Relaxed structures from a DFT study of these cases:
- WF6 adsorbed on a full inhibitor layer of (dimethylamino)trimethylsilane (bound by SiMe3(NMe2) + H* → SiC3H9* + C2H7N; 2.7 per nm²) on amorphous Al2O3 with 7.2 OH per nm²
- the reaction O-[C3H9Si]* + WF6 → O-WF5* + [C3H9Si]F at a full inhibitor layer of (dimethylamino)trimethylsilane (bound by SiMe3(NMe2) + H* → SiC3H9* + C2H7N; 2.7 per nm²) on amorphous Al2O3 with 7.2 OH per nm²
- the reaction WF6 → WF5* + F* at a full inhibitor layer of (dimethylamino)trimethylsilane (bound by SiMe3(NMe2) + H* → SiC3H9* + C2H7N; 2.7 per nm²) on amorphous Al2O3 with 7.2 OH per nm²
- the reaction O-H* + WF6 → O-WF5* + HF at a full inhibitor layer of (dimethylamino)trimethylsilane (bound by SiMe3(NMe2) + H* → SiC3H9* + C2H7N; 2.7 per nm²) on amorphous Al2O3 with 7.2 OH per nm²
- WF6 adsorbed on a full inhibitor layer of (dimethylamino)trimethylsilane (bound by SiMe3(NMe2) + H* → SiC3H9* + C2H7N; 2.7 per nm²), less one molecule per cell, on amorphous Al2O3 with 7.2 OH per nm²
- the reaction O-H* + WF6 → O-WF5* + HF at a full inhibitor layer of (dimethylamino)trimethylsilane (bound by SiMe3(NMe2) + H* → SiC3H9* + C2H7N; 2.7 per nm²), less one molecule per cell, on amorphous Al2O3 with 7.2 OH per nm²
- the reaction O-[C3H9Si]* + WF6 → O-WF5* + [C3H9Si]F at a full inhibitor layer of (dimethylamino)trimethylsilane (bound by SiMe3(NMe2) + H* → SiC3H9* + C2H7N; 2.7 per nm²), less one molecule per cell, on amorphous Al2O3 with 7.2 OH per nm²

They can include metastable forms and reference structures, such as a clean host or a free molecule. Learned potentials proposed many of the starting structures, and made any amorphous part.

A slab (Al36C9F6H38O61Si3W), relaxed in r2SCAN+rVV10 with the first 52 atoms held:
154
Lattice="10.3634 0 0 -0.0736 10.699 0 0 0 27.5" pbc="T T F"
H 0.559 4.656 6
H 9.607 0.713 6.199
H 5.632 10.403 6.731
O 0.467 5.129 6.829
O 9.748 10.666 6.761
H 9.216 6.821 7.071
O 5.081 10.394 7.52
H 5.85 3.325 7.611
H 1.074 0.032 7.696
O 8.667 6.339 7.703
O 9.895 2.857 7.856
O 7.309 9.059 7.923
O 7.394 1.112 8.008
O 5.21 2.731 8.013
O 2.407 3.369 8.13
Al 9.449 4.684 8.081
Al 1.776 5.05 8.104
O 2.843 6.349 8.106
Al 8.641 10.293 8.097
O 1.708 0.529 8.281
Al 1.059 2.227 8.485
Al 5.694 1.061 8.626
O 7.882 4.029 8.639
O 9.609 8.793 8.656
Al 8.473 2.212 8.85
Al 5.698 9.097 8.78
Al 8.071 7.672 8.858
O 3.776 9.044 9.201
Al 3.864 3.176 9.336
O 0.419 4.942 9.326
O 9.387 0.712 9.424
Al 3.141 7.388 9.432
O 4.031 1.361 9.509
O 6.329 7.542 9.528
Al 2.936 10.63 9.5
O 5.972 10.427 9.972
Al 6.879 4.149 10.114
O 0.801 2.328 10.245
O 5.134 4.168 10.174
Al 10.305 8.272 10.16
O 1.593 7.613 10.329
O 9.011 7.104 10.36
O 7.605 2.534 10.503
O 2.728 4.054 10.619
Al 0.226 0.58 10.739
O 4.096 6.629 10.674
Al 0.954 4.024 10.781
O 1.936 10.629 10.955
O 7.274 5.504 11.122
Al 5.875 6.843 11.183
O 9.971 9.604 11.252
Al 4.009 4.947 11.604
Al 5.877 10.123 11.644
Al 8.89 5.924 11.701
O 10.069 4.554 11.958
Al 8.008 1.812 12.09
Al 2 7.288 12.087
O 9.731 1.311 12.207
O 6.368 8.45 12.19
O 4.378 10.542 12.508
O 6.876 0.551 12.583
O 2.47 5.652 12.556
O 5.238 5.969 12.612
O 0.295 7.456 12.69
Al 2.542 10.392 12.695
O 4.488 3.598 12.805
Al 10.091 9.152 12.902
O 2.755 8.532 13.087
O 7.604 3.114 13.172
O 2.292 1.441 13.304
O 8.632 5.947 13.503
O 0.889 10.236 13.531
Al 0.373 1.222 13.728
Al 3.498 2.551 13.792
Al 6.011 3.331 13.803
Al 9.712 4.358 13.832
Al 7.072 8.511 13.867
O 8.822 8.625 13.968
Al 5.343 0.226 14.051
Al 2.259 5.404 14.289
Al 5.147 6.144 14.315
O 0.208 2.886 14.381
O 5.042 1.909 14.5
O 0.561 5.534 14.545
Al 9.972 7.067 14.456
O 2.582 3.725 14.798
O 3.506 6.549 14.848
O 6.499 7.149 14.8
O 6.598 9.973 14.786
H 1.629 3.348 14.861
O 6.046 4.72 14.911
O 3.861 9.995 14.926
O 9.425 0.824 14.95
Al 2.876 8.329 14.975
Al 7.653 5.638 15.082
O 1.025 8.046 15.231
O 8.648 4.177 15.336
Al 9.196 2.51 15.741
Al 8.007 10.663 15.676
O 8.861 6.771 15.934
H 3.898 10.103 15.89
O 7.546 1.633 16.163
H 0.893 8.203 16.176
H 8.544 7.606 16.329
H 6.867 1.965 16.749
O 3.14 8.442 16.738
O 8.405 9.502 16.887
F 2.822 2.027 17.128
H 0.426 5.577 17.213
H 5.317 6.051 17.181
F 4.969 0.629 17.342
O 9.972 2.516 17.278
H 3.686 5.388 17.318
F 5.215 3.148 17.392
H 1.764 4.468 17.511
H 0.552 0.506 17.732
H 1.19 9.575 17.691
C 4.413 6.043 17.796
H 6.035 8.899 17.864
C 0.889 4.937 17.968
H 7.965 4.851 18.042
Si 3.796 7.789 18.08
C 0.495 10.229 18.223
W 4.182 1.967 18.362
Si 9.116 9.59 18.377
Si 10.071 3.59 18.492
H 9.647 7.154 18.513
C 5.315 8.709 18.664
H 1.236 5.552 18.798
H 4.693 5.602 18.757
C 8.375 4.293 18.888
H 8.215 1.062 19.037
H 7.676 3.489 19.138
C 9.095 7.877 19.116
H 5.073 9.654 19.147
H 8.072 7.505 19.212
H 1.568 7.575 19.224
H 0.905 10.368 19.227
F 3.286 0.702 19.341
F 3.421 3.347 19.288
H 5.817 8.093 19.417
C 8.233 0.059 19.47
C 2.589 7.822 19.512
F 5.551 1.862 19.585
H 7.134 10.421 19.613
H 8.41 4.973 19.743
H 1.2 2.119 19.855
C 0.344 2.767 20.048
H 2.569 8.813 19.969
H 9.542 7.884 20.114
H 2.902 7.111 20.282
H 8.7 0.135 20.456
H 9.935 2.149 20.51
H 0.652 3.518 20.781

A slab (Al36C9F6H38O61Si3W), relaxed in r2SCAN+rVV10 with the first 52 atoms held:
154
Lattice="10.3634 0 0 -0.0736 10.699 0 0 0 27.5" pbc="T T F"
H 0.559 4.656 6
H 9.607 0.713 6.199
H 5.632 10.403 6.731
O 0.467 5.129 6.829
O 9.748 10.666 6.761
H 9.216 6.821 7.071
O 5.081 10.394 7.52
H 5.85 3.325 7.611
H 1.074 0.032 7.696
O 8.667 6.339 7.703
O 9.895 2.857 7.856
O 7.309 9.059 7.923
O 7.394 1.112 8.008
O 5.21 2.731 8.013
O 2.407 3.369 8.13
Al 9.449 4.684 8.081
Al 1.776 5.05 8.104
O 2.843 6.349 8.106
Al 8.641 10.293 8.097
O 1.708 0.529 8.281
Al 1.059 2.227 8.485
Al 5.694 1.061 8.626
O 7.882 4.029 8.639
O 9.609 8.793 8.656
Al 8.473 2.212 8.85
Al 5.698 9.097 8.78
Al 8.071 7.672 8.858
O 3.776 9.044 9.201
Al 3.864 3.176 9.336
O 0.419 4.942 9.326
O 9.387 0.712 9.424
Al 3.141 7.388 9.432
O 4.031 1.361 9.509
O 6.329 7.542 9.528
Al 2.936 10.63 9.5
O 5.972 10.427 9.972
Al 6.879 4.149 10.114
O 0.801 2.328 10.245
O 5.134 4.168 10.174
Al 10.305 8.272 10.16
O 1.593 7.613 10.329
O 9.011 7.104 10.36
O 7.605 2.534 10.503
O 2.728 4.054 10.619
Al 0.226 0.58 10.739
O 4.096 6.629 10.674
Al 0.954 4.024 10.781
O 1.936 10.629 10.955
O 7.274 5.504 11.122
Al 5.875 6.843 11.183
O 9.971 9.604 11.252
Al 4.009 4.947 11.604
Al 5.879 10.122 11.639
Al 8.89 5.924 11.702
O 10.065 4.55 11.954
Al 8.004 1.816 12.093
Al 1.997 7.287 12.084
O 9.726 1.31 12.206
O 6.373 8.454 12.184
O 4.382 10.541 12.501
O 6.87 0.553 12.588
O 2.476 5.658 12.561
O 5.238 5.966 12.613
O 0.29 7.451 12.682
Al 2.547 10.395 12.699
O 4.497 3.597 12.802
Al 10.094 9.149 12.902
O 2.754 8.53 13.085
O 7.601 3.117 13.178
O 2.293 1.441 13.297
O 8.629 5.936 13.508
O 0.891 10.235 13.535
Al 0.368 1.22 13.724
Al 3.5 2.552 13.786
Al 6.01 3.34 13.814
Al 9.7 4.349 13.83
Al 7.077 8.518 13.858
Al 5.357 0.239 14.036
O 8.825 8.628 13.969
Al 2.256 5.411 14.294
Al 5.147 6.149 14.313
O 0.213 2.884 14.374
Al 9.964 7.055 14.449
O 5.048 1.913 14.5
O 0.553 5.524 14.537
H 1.6 3.346 14.798
O 2.565 3.724 14.766
O 6.512 7.144 14.765
O 6.6 9.978 14.794
O 9.418 0.828 14.947
O 6.032 4.723 14.939
O 3.511 6.552 14.87
O 3.837 10.031 14.904
Al 2.856 8.337 14.965
Al 7.651 5.633 15.1
O 1.013 8.028 15.211
O 8.644 4.163 15.346
Al 8.018 10.654 15.693
Al 9.218 2.51 15.775
H 3.768 10.245 15.847
O 8.86 6.768 15.937
H 0.922 8.111 16.171
O 7.591 1.611 16.26
H 8.545 7.602 16.334
O 3.034 8.469 16.724
O 8.378 9.487 16.916
H 6.986 1.859 16.962
H 3.169 3.029 17.06
H 0.191 5.356 17.143
H 6.215 8.097 17.12
H 2.421 1.438 17.245
O 10.099 2.526 17.25
H 5.367 6.545 17.24
H 1.939 5.383 17.413
H 0.643 0.195 17.638
C 2.567 2.409 17.726
C 5.546 7.5 17.74
C 0.982 5.061 17.835
H 1.081 9.217 17.874
H 4.92 10.694 17.884
Si 0.908 3.207 18.141
Si 3.94 8.394 18.07
F 7.157 4.711 18.238
C 0.466 10.02 18.285
F 5.925 2.461 18.422
Si 9.024 9.597 18.433
F 4.557 4.667 18.516
H 3.15 2.226 18.631
C 4.369 10.125 18.641
H 9.033 7.112 18.661
H 6.063 7.294 18.679
H 0.837 5.623 18.761
H 3.474 10.694 18.897
H 8.549 1.236 18.959
H 2.951 6.471 19.31
C 8.832 7.961 19.319
H 0.89 10.276 19.26
H 7.174 0.184 19.361
C 8.262 0.27 19.384
W 5.98 3.996 19.461
C 3.062 7.542 19.484
H 5.001 10.083 19.532
H 7.833 7.835 19.741
H 2.067 7.954 19.663
C 0.563 2.912 19.955
H 9.545 7.91 20.147
H 0.521 1.847 20.193
H 9.973 3.356 20.254
H 8.575 0.269 20.432
F 7.38 3.304 20.423
H 3.645 7.673 20.401
F 6.042 5.526 20.469
F 4.803 3.216 20.636
H 1.347 3.362 20.57

A slab (Al36C9F6H38O61Si3W), relaxed in r2SCAN+rVV10 with the first 52 atoms held:
154
Lattice="10.3634 0 0 -0.0736 10.699 0 0 0 27.5" pbc="T T F"
H 0.559 4.656 6
H 9.607 0.713 6.199
H 5.632 10.403 6.731
O 0.467 5.129 6.829
O 9.748 10.666 6.761
H 9.216 6.821 7.071
O 5.081 10.394 7.52
H 5.85 3.325 7.611
H 1.074 0.032 7.696
O 8.667 6.339 7.703
O 9.895 2.857 7.856
O 7.309 9.059 7.923
O 7.394 1.112 8.008
O 5.21 2.731 8.013
O 2.407 3.369 8.13
Al 9.449 4.684 8.081
Al 1.776 5.05 8.104
O 2.843 6.349 8.106
Al 8.641 10.293 8.097
O 1.708 0.529 8.281
Al 1.059 2.227 8.485
Al 5.694 1.061 8.626
O 7.882 4.029 8.639
O 9.609 8.793 8.656
Al 8.473 2.212 8.85
Al 5.698 9.097 8.78
Al 8.071 7.672 8.858
O 3.776 9.044 9.201
Al 3.864 3.176 9.336
O 0.419 4.942 9.326
O 9.387 0.712 9.424
Al 3.141 7.388 9.432
O 4.031 1.361 9.509
O 6.329 7.542 9.528
Al 2.936 10.63 9.5
O 5.972 10.427 9.972
Al 6.879 4.149 10.114
O 0.801 2.328 10.245
O 5.134 4.168 10.174
Al 10.305 8.272 10.16
O 1.593 7.613 10.329
O 9.011 7.104 10.36
O 7.605 2.534 10.503
O 2.728 4.054 10.619
Al 0.226 0.58 10.739
O 4.096 6.629 10.674
Al 0.954 4.024 10.781
O 1.936 10.629 10.955
O 7.274 5.504 11.122
Al 5.875 6.843 11.183
O 9.971 9.604 11.252
Al 4.009 4.947 11.604
Al 5.877 10.12 11.639
Al 8.889 5.925 11.701
O 10.062 4.552 11.951
Al 8.003 1.815 12.094
Al 1.999 7.281 12.084
O 9.723 1.306 12.206
O 6.371 8.456 12.192
O 4.382 10.543 12.501
O 6.868 0.55 12.592
O 2.475 5.65 12.564
O 5.242 5.967 12.612
O 0.292 7.453 12.68
Al 2.547 10.397 12.699
O 4.491 3.6 12.81
Al 10.096 9.152 12.902
O 2.757 8.53 13.079
O 7.597 3.115 13.178
O 2.293 1.444 13.299
O 8.628 5.942 13.505
O 0.889 10.238 13.538
Al 0.366 1.225 13.725
Al 3.5 2.55 13.794
Al 6.009 3.344 13.817
Al 9.704 4.352 13.825
Al 7.081 8.529 13.868
Al 5.365 0.241 14.034
O 8.829 8.627 13.968
Al 2.261 5.401 14.302
Al 5.151 6.152 14.313
O 0.206 2.888 14.361
Al 9.968 7.059 14.445
O 5.051 1.912 14.503
O 0.556 5.524 14.528
O 2.581 3.714 14.805
O 6.51 7.155 14.776
O 6.609 9.992 14.809
H 1.627 3.344 14.858
O 6.039 4.729 14.934
O 3.515 6.545 14.858
O 3.843 10.023 14.899
O 9.412 0.844 14.955
Al 2.866 8.327 14.955
Al 7.653 5.641 15.094
O 1.022 8.023 15.212
O 8.643 4.173 15.344
Al 8.02 10.675 15.718
Al 9.235 2.527 15.768
H 3.785 10.244 15.84
O 8.869 6.769 15.937
H 0.947 8.075 16.175
O 7.607 1.631 16.308
H 8.567 7.603 16.346
O 3.058 8.418 16.711
O 8.427 9.507 16.922
H 7.024 1.904 17.02
H 0.614 5.592 17.006
O 10.168 2.596 17.214
H 6.22 7.777 17.157
H 2.139 4.733 17.313
H 5.319 10.528 17.458
H 0.61 0.541 17.645
H 5.21 6.371 17.573
H 1.201 9.594 17.575
C 1.198 5.063 17.763
C 5.503 7.382 17.88
Si 3.998 8.484 18.03
C 0.563 10.27 18.148
H 3.81 0.265 18.152
C 4.578 10.266 18.223
Si 0.192 3.624 18.41
Si 9.194 9.627 18.382
H 8.348 4.769 18.466
H 9.801 7.221 18.525
H 1.441 5.766 18.563
F 6.055 2.83 18.72
H 6.007 7.296 18.846
H 8.328 1.114 19.061
C 9.248 7.928 19.149
H 1.046 10.419 19.119
F 3.915 4.174 19.156
C 8.997 4.287 19.204
H 5.051 10.434 19.192
H 2.025 2.198 19.294
H 8.249 7.513 19.302
C 8.333 0.11 19.492
H 3.007 6.86 19.605
C 3.08 7.95 19.57
H 2.07 8.356 19.626
H 7.226 10.492 19.644
C 1.158 2.705 19.722
H 8.446 3.465 19.665
H 9.209 5.022 19.984
H 9.746 7.962 20.122
H 0.537 1.944 20.202
W 5.219 3.474 20.245
F 6.14 5.059 20.153
F 4.303 1.891 20.411
H 8.808 0.179 20.475
H 1.511 3.387 20.501
H 3.623 8.269 20.464
F 6.571 2.773 21.273
F 4.334 4.096 21.729

A slab (Al36C9H38O61Si3), relaxed in r2SCAN+rVV10 with the first 52 atoms held:
147
Lattice="10.3634 0 0 -0.0736 10.699 0 0 0 27.5" pbc="T T F"
H 0.559 4.656 6
H 9.607 0.713 6.199
H 5.632 10.403 6.731
O 0.467 5.129 6.829
O 9.748 10.666 6.761
H 9.216 6.821 7.071
O 5.081 10.394 7.52
H 5.85 3.325 7.611
H 1.074 0.032 7.696
O 8.667 6.339 7.703
O 9.895 2.857 7.856
O 7.309 9.059 7.923
O 7.394 1.112 8.008
O 5.21 2.731 8.013
O 2.407 3.369 8.13
Al 9.449 4.684 8.081
Al 1.776 5.05 8.104
O 2.843 6.349 8.106
Al 8.641 10.293 8.097
O 1.708 0.529 8.281
Al 1.059 2.227 8.485
Al 5.694 1.061 8.626
O 7.882 4.029 8.639
O 9.609 8.793 8.656
Al 8.473 2.212 8.85
Al 5.698 9.097 8.78
Al 8.071 7.672 8.858
O 3.776 9.044 9.201
Al 3.864 3.176 9.336
O 0.419 4.942 9.326
O 9.387 0.712 9.424
Al 3.141 7.388 9.432
O 4.031 1.361 9.509
O 6.329 7.542 9.528
Al 2.936 10.63 9.5
O 5.972 10.427 9.972
Al 6.879 4.149 10.114
O 0.801 2.328 10.245
O 5.134 4.168 10.174
Al 10.305 8.272 10.16
O 1.593 7.613 10.329
O 9.011 7.104 10.36
O 7.605 2.534 10.503
O 2.728 4.054 10.619
Al 0.226 0.58 10.739
O 4.096 6.629 10.674
Al 0.954 4.024 10.781
O 1.936 10.629 10.955
O 7.274 5.504 11.122
Al 5.875 6.843 11.183
O 9.971 9.604 11.252
Al 4.009 4.947 11.604
Al 5.877 10.12 11.641
Al 8.89 5.926 11.701
O 10.066 4.555 11.953
Al 8.004 1.814 12.092
Al 1.998 7.281 12.085
O 9.726 1.309 12.204
O 6.373 8.455 12.193
O 4.381 10.542 12.505
O 6.869 0.551 12.588
O 2.475 5.65 12.564
O 5.24 5.97 12.614
O 0.292 7.451 12.681
Al 2.545 10.395 12.694
O 4.492 3.6 12.807
Al 10.096 9.15 12.902
O 2.753 8.531 13.08
O 7.601 3.115 13.174
O 2.297 1.441 13.301
O 8.63 5.943 13.505
O 0.89 10.239 13.533
Al 0.373 1.226 13.72
Al 3.503 2.549 13.793
Al 6.012 3.34 13.81
Al 9.709 4.356 13.825
Al 7.079 8.523 13.87
Al 5.363 0.236 14.039
O 8.828 8.626 13.969
Al 2.263 5.398 14.301
Al 5.151 6.149 14.316
O 0.217 2.892 14.36
Al 9.969 7.06 14.449
O 5.052 1.911 14.5
O 0.56 5.528 14.537
H 1.622 3.342 14.842
O 2.581 3.713 14.8
O 6.507 7.155 14.79
O 6.616 9.991 14.801
O 9.42 0.847 14.947
O 6.044 4.726 14.925
O 3.513 6.546 14.86
O 3.87 10.002 14.915
Al 2.864 8.326 14.955
Al 7.656 5.637 15.091
O 1.016 8.037 15.206
O 8.651 4.172 15.34
Al 8.027 10.672 15.699
Al 9.237 2.526 15.763
O 8.868 6.767 15.94
H 3.845 10.157 15.872
H 0.921 8.149 16.162
O 7.602 1.629 16.281
H 8.56 7.602 16.342
O 3.051 8.437 16.712
O 8.431 9.518 16.913
H 7.024 1.88 17.003
H 0.745 5.605 17.1
O 10.146 2.58 17.222
H 5.814 6.905 17.186
H 2.148 4.554 17.378
H 0.658 0.469 17.595
H 4.484 5.816 17.633
H 1.22 9.51 17.649
H 5.797 9.78 17.607
C 1.25 4.977 17.839
C 5.034 6.713 17.928
Si 3.913 8.209 18.069
C 0.573 10.228 18.154
H 8.382 4.922 18.298
C 4.994 9.713 18.347
H 4.403 10.636 18.322
Si 0.117 3.61 18.432
Si 9.178 9.665 18.381
H 9.636 7.235 18.615
H 1.574 5.608 18.669
H 5.53 6.505 18.88
H 8.529 1.239 18.977
C 8.887 4.352 19.084
H 1.024 10.427 19.129
C 9.105 7.992 19.199
H 1.828 7.613 19.311
H 8.073 7.648 19.314
H 5.464 9.662 19.332
C 8.394 0.254 19.429
H 8.203 3.574 19.433
H 7.328 0.069 19.55
H 1.916 2.246 19.463
C 2.803 8.026 19.569
C 0.992 2.71 19.818
H 9.061 5.035 19.918
H 2.63 8.991 20.049
H 0.37 1.923 20.249
H 9.561 8.019 20.192
H 3.261 7.366 20.311
H 8.842 0.291 20.425
H 1.254 3.406 20.619

A slab (Al36C9H38O61Si3), relaxed in r2SCAN+rVV10 with the first 52 atoms held:
147
Lattice="10.3634 0 0 -0.0736 10.699 0 0 0 27.5" pbc="T T F"
H 0.559 4.656 6
H 9.607 0.713 6.199
H 5.632 10.403 6.731
O 0.467 5.129 6.829
O 9.748 10.666 6.761
H 9.216 6.821 7.071
O 5.081 10.394 7.52
H 5.85 3.325 7.611
H 1.074 0.032 7.696
O 8.667 6.339 7.703
O 9.895 2.857 7.856
O 7.309 9.059 7.923
O 7.394 1.112 8.008
O 5.21 2.731 8.013
O 2.407 3.369 8.13
Al 9.449 4.684 8.081
Al 1.776 5.05 8.104
O 2.843 6.349 8.106
Al 8.641 10.293 8.097
O 1.708 0.529 8.281
Al 1.059 2.227 8.485
Al 5.694 1.061 8.626
O 7.882 4.029 8.639
O 9.609 8.793 8.656
Al 8.473 2.212 8.85
Al 5.698 9.097 8.78
Al 8.071 7.672 8.858
O 3.776 9.044 9.201
Al 3.864 3.176 9.336
O 0.419 4.942 9.326
O 9.387 0.712 9.424
Al 3.141 7.388 9.432
O 4.031 1.361 9.509
O 6.329 7.542 9.528
Al 2.936 10.63 9.5
O 5.972 10.427 9.972
Al 6.879 4.149 10.114
O 0.801 2.328 10.245
O 5.134 4.168 10.174
Al 10.305 8.272 10.16
O 1.593 7.613 10.329
O 9.011 7.104 10.36
O 7.605 2.534 10.503
O 2.728 4.054 10.619
Al 0.226 0.58 10.739
O 4.096 6.629 10.674
Al 0.954 4.024 10.781
O 1.936 10.629 10.955
O 7.274 5.504 11.122
Al 5.875 6.843 11.183
O 9.971 9.604 11.252
Al 4.009 4.947 11.604
Al 5.877 10.123 11.641
Al 8.889 5.925 11.7
O 10.06 4.55 11.948
Al 8.006 1.816 12.093
Al 1.998 7.282 12.084
O 9.725 1.305 12.209
O 6.371 8.458 12.193
O 4.382 10.54 12.508
O 6.868 0.556 12.588
O 2.474 5.65 12.56
O 5.24 5.966 12.611
O 0.29 7.451 12.678
Al 2.546 10.392 12.698
O 4.493 3.596 12.808
Al 10.094 9.149 12.9
O 2.755 8.529 13.083
O 7.608 3.119 13.177
O 2.299 1.436 13.307
O 8.625 5.937 13.503
O 0.888 10.234 13.537
Al 0.37 1.22 13.728
Al 3.503 2.549 13.796
Al 6.014 3.342 13.81
Al 9.693 4.345 13.82
Al 7.08 8.529 13.871
Al 5.362 0.238 14.04
O 8.827 8.626 13.967
Al 2.254 5.395 14.295
Al 5.151 6.149 14.312
O 0.217 2.889 14.356
Al 9.968 7.053 14.442
O 5.056 1.913 14.506
O 0.551 5.518 14.521
H 1.606 3.338 14.819
O 2.572 3.711 14.796
O 6.505 7.156 14.779
O 6.618 10 14.806
O 6.043 4.726 14.928
O 3.512 6.537 14.854
O 3.858 10.007 14.917
O 9.428 0.847 14.97
Al 2.865 8.319 14.961
Al 7.654 5.637 15.093
O 1.021 8.015 15.212
O 8.649 4.167 15.349
Al 8.031 10.672 15.717
Al 9.266 2.535 15.792
O 8.862 6.772 15.93
H 3.818 10.204 15.865
H 0.95 8.034 16.177
O 7.641 1.628 16.334
H 8.558 7.609 16.331
O 3.054 8.398 16.717
O 8.398 9.49 16.921
H 7.036 1.885 17.03
H 1.977 5.28 17.117
H 0.231 5.593 17.127
O 10.223 2.61 17.217
H 6.167 7.523 17.229
H 5.027 6.187 17.512
H 0.604 0.411 17.639
H 2.909 2.496 17.585
H 5.465 10.298 17.579
C 1.064 5.211 17.718
H 1.167 9.459 17.683
C 5.389 7.147 17.896
Si 3.972 8.362 18.055
H 3.961 0.152 18.192
C 0.518 10.17 18.197
Si 0.737 3.456 18.29
C 4.667 10.091 18.302
Si 9.121 9.604 18.404
C 2.405 2.64 18.546
H 1.203 5.869 18.578
H 9.491 7.148 18.601
H 5.841 6.955 18.872
H 8.432 1.172 19.039
H 2.324 1.668 19.035
H 3.052 3.272 19.162
C 9.042 7.928 19.22
H 0.968 10.366 19.175
H 5.096 10.221 19.298
H 8.01 7.636 19.425
C 8.32 0.17 19.463
H 2.913 6.768 19.623
C 2.999 7.856 19.572
H 1.993 8.275 19.6
H 7.184 10.654 19.577
H 9.218 4.026 19.801
C 10.19 3.539 19.922
H 9.578 7.941 20.173
H 10.015 2.545 20.338
H 8.761 0.194 20.464
H 3.523 8.181 20.475
H 0.393 4.115 20.658

A slab (Al36C9F6H38O61Si3W), relaxed in r2SCAN+rVV10 with the first 52 atoms held:
154
Lattice="10.3634 0 0 -0.0736 10.699 0 0 0 27.5" pbc="T T F"
H 0.559 4.656 6
H 9.607 0.713 6.199
H 5.632 10.403 6.731
O 0.467 5.129 6.829
O 9.748 10.666 6.761
H 9.216 6.821 7.071
O 5.081 10.394 7.52
H 5.85 3.325 7.611
H 1.074 0.032 7.696
O 8.667 6.339 7.703
O 9.895 2.857 7.856
O 7.309 9.059 7.923
O 7.394 1.112 8.008
O 5.21 2.731 8.013
O 2.407 3.369 8.13
Al 9.449 4.684 8.081
Al 1.776 5.05 8.104
O 2.843 6.349 8.106
Al 8.641 10.293 8.097
O 1.708 0.529 8.281
Al 1.059 2.227 8.485
Al 5.694 1.061 8.626
O 7.882 4.029 8.639
O 9.609 8.793 8.656
Al 8.473 2.212 8.85
Al 5.698 9.097 8.78
Al 8.071 7.672 8.858
O 3.776 9.044 9.201
Al 3.864 3.176 9.336
O 0.419 4.942 9.326
O 9.387 0.712 9.424
Al 3.141 7.388 9.432
O 4.031 1.361 9.509
O 6.329 7.542 9.528
Al 2.936 10.63 9.5
O 5.972 10.427 9.972
Al 6.879 4.149 10.114
O 0.801 2.328 10.245
O 5.134 4.168 10.174
Al 10.305 8.272 10.16
O 1.593 7.613 10.329
O 9.011 7.104 10.36
O 7.605 2.534 10.503
O 2.728 4.054 10.619
Al 0.226 0.58 10.739
O 4.096 6.629 10.674
Al 0.954 4.024 10.781
O 1.936 10.629 10.955
O 7.274 5.504 11.122
Al 5.875 6.843 11.183
O 9.971 9.604 11.252
Al 4.009 4.947 11.604
Al 5.872 10.109 11.642
Al 8.879 5.941 11.692
O 10.061 4.585 11.907
Al 7.984 1.817 12.097
Al 2.005 7.279 12.087
O 9.689 1.26 12.226
O 6.386 8.464 12.222
O 4.387 10.534 12.52
O 6.858 0.543 12.599
O 2.488 5.647 12.566
O 5.247 5.964 12.611
O 0.303 7.455 12.676
Al 2.548 10.402 12.702
O 4.458 3.599 12.811
Al 10.103 9.147 12.899
O 7.566 3.136 13.136
O 2.734 8.552 13.084
O 2.326 1.413 13.343
O 8.651 5.945 13.492
O 0.85 10.261 13.575
Al 0.363 1.243 13.722
Al 9.748 4.382 13.739
Al 3.507 2.545 13.838
Al 5.993 3.365 13.778
Al 7.114 8.564 13.914
Al 5.421 0.25 14.032
O 8.858 8.626 13.98
O 0.258 2.922 14.147
Al 2.303 5.374 14.304
Al 5.194 6.17 14.315
Al 9.996 7.055 14.442
O 5.087 1.915 14.497
O 0.603 5.535 14.527
O 3.544 6.569 14.84
O 6.54 7.174 14.8
O 2.766 3.763 14.913
O 6.089 4.735 14.905
O 3.953 9.948 14.939
O 6.701 10.065 14.86
Al 2.884 8.318 14.958
Al 7.709 5.596 15.104
O 1.032 8.05 15.207
O 9.398 1.064 15.279
O 8.784 4.159 15.29
H 2.055 3.424 15.577
Al 9.813 2.792 15.812
Al 8.091 0.036 15.924
O 8.898 6.745 15.916
H 3.944 10.122 15.891
H 0.928 8.173 16.16
H 8.571 7.578 16.302
O 1.001 2.999 16.658
O 3.025 8.404 16.739
O 7.143 1.246 16.987
O 8.443 9.417 16.973
H 3.585 4.555 17.103
H 5.105 6.049 17.302
H 6.151 7.477 17.336
F 7.323 4.361 17.435
H 2.284 5.729 17.372
F 8.997 2.76 17.481
F 5.369 2.921 17.523
C 2.795 4.855 17.79
H 5.477 9.995 17.763
H 3.296 1.649 17.897
C 5.343 6.955 17.856
H 0.956 10.202 17.934
H 0.195 7.143 17.961
W 7.106 2.646 18.125
Si 1.653 3.427 18.116
Si 3.898 8.125 18.068
H 10.248 0.725 18.498
H 8.955 6.71 18.534
Si 9.122 9.184 18.461
C 4.714 9.765 18.514
H 3.904 10.499 18.544
C 9.761 7.439 18.646
C 2.722 2.037 18.742
H 3.282 5.159 18.718
C 0.154 10.399 18.652
H 5.724 6.635 18.831
H 5.403 0.539 18.984
H 10.067 4.664 19.043
H 2.151 1.224 19.186
F 5.795 1.35 19.375
F 8.139 1.807 19.427
C 0.409 3.918 19.415
H 2.142 6.941 19.43
H 3.439 2.409 19.477
H 5.168 9.624 19.498
F 6.558 3.62 19.642
C 2.846 7.758 19.568
H 10.151 7.34 19.663
H 0.579 10.345 19.658
H 10.207 3.071 19.803
H 2.272 8.647 19.84
H 7.141 8.572 19.801
C 7.9 9.354 19.861
H 7.417 10.326 19.921
H 0.949 4.369 20.253
H 3.488 7.507 20.417
H 8.44 9.205 20.801
